Relaxed structures: GaAs0.875Sb0.125/In0.4375Al0.5625P on GaAs(001)

Each layer is strained to the substrate's lattice, and an alloy is one quasirandom cell.

A superlattice of the two layers (Al14As21Ga24In10P24Sb3), relaxed in r2SCAN:
96
Lattice="7.9917 0 0 0 7.9917 0 0 0 34.1683" pbc="T T T"
Ga 0.064 4.015 0.646
Ga 3.928 4.014 0.697
Ga 7.984 7.978 0.74
Ga 4.004 7.976 0.779
As 1.987 4 2.158
Sb 6.004 4.024 2.204
As 1.991 7.987 2.173
As 6.001 7.973 2.204
Ga 2.002 1.998 3.588
Ga 1.993 5.995 3.606
Ga 5.991 1.915 3.675
Ga 6 6.088 3.73
As 0.02 1.983 5.03
As 3.978 1.985 5.066
As 0.028 6.011 5.088
As 3.97 6.01 5.084
Ga 0.021 0.03 6.478
Ga 3.98 0.005 6.512
Ga 0.004 3.97 6.455
Ga 3.995 3.994 6.492
As 1.979 0.023 7.906
As 6.017 0.019 7.9
As 1.978 3.976 7.902
As 6.018 3.976 7.898
Ga 1.913 6.007 9.27
Ga 6.093 5.992 9.288
Ga 1.988 1.985 9.35
Ga 6.004 1.999 9.368
As 0.016 1.986 10.8
As 3.979 1.974 10.769
As 0.021 6.01 10.798
Sb 3.989 6.003 10.782
Ga 3.897 3.89 12.238
Ga 0.079 3.994 12.2
Ga 0.005 0.009 12.272
Ga 3.995 0.09 12.314
As 2.004 0.023 13.723
As 5.99 0.039 13.72
As 1.994 3.973 13.729
Sb 5.982 3.973 13.726
Ga 2.042 6.002 15.134
Ga 2.011 1.99 15.185
Ga 5.945 6.095 15.186
Ga 5.974 1.913 15.272
As 0.002 6.02 16.48
As 0.019 1.972 16.576
As 3.971 1.971 16.704
As 3.991 6.023 16.661
Al 4.006 4.013 18.087
In 7.964 4.029 18.125
In 0.004 7.957 18.182
Al 3.988 7.974 18.163
P 2.11 4.095 19.49
P 5.865 3.996 19.565
P 2.102 7.896 19.581
P 5.887 7.989 19.613
Al 5.94 2.016 20.915
Al 2.05 5.964 20.928
Al 5.939 5.973 20.909
In 2.05 2.029 20.961
P 7.983 5.888 22.162
P 7.871 2.098 22.281
P 4.002 5.986 22.309
P 4.123 1.999 22.425
Al 4.027 4.025 23.672
Al 7.952 4.029 23.651
Al 4.029 7.957 23.67
In 7.95 7.954 23.659
P 2.002 3.996 24.914
P 2.104 0.001 25.009
P 5.98 4.108 25.031
P 5.876 7.882 25.128
In 2.063 2.024 26.513
In 5.94 2.025 26.505
In 2.062 5.968 26.511
Al 5.946 5.969 26.505
P 7.886 5.982 27.818
P 0.002 2.005 27.943
P 4.122 5.967 28.036
P 4.007 2.016 28.157
Al 4.034 4.027 29.444
In 7.951 4.035 29.417
In 7.939 7.949 29.387
Al 4.042 7.954 29.395
P 2.094 7.862 30.722
P 2.091 4.114 30.787
P 5.898 3.998 30.925
P 5.891 7.988 30.898
In 2.031 1.965 32.138
Al 5.961 1.991 32.227
Al 2.034 6.019 32.181
Al 5.96 6 32.229
P 0.02 6.021 33.492
P 4.065 1.979 33.639
P 7.925 1.976 33.567
P 3.976 6.016 33.562
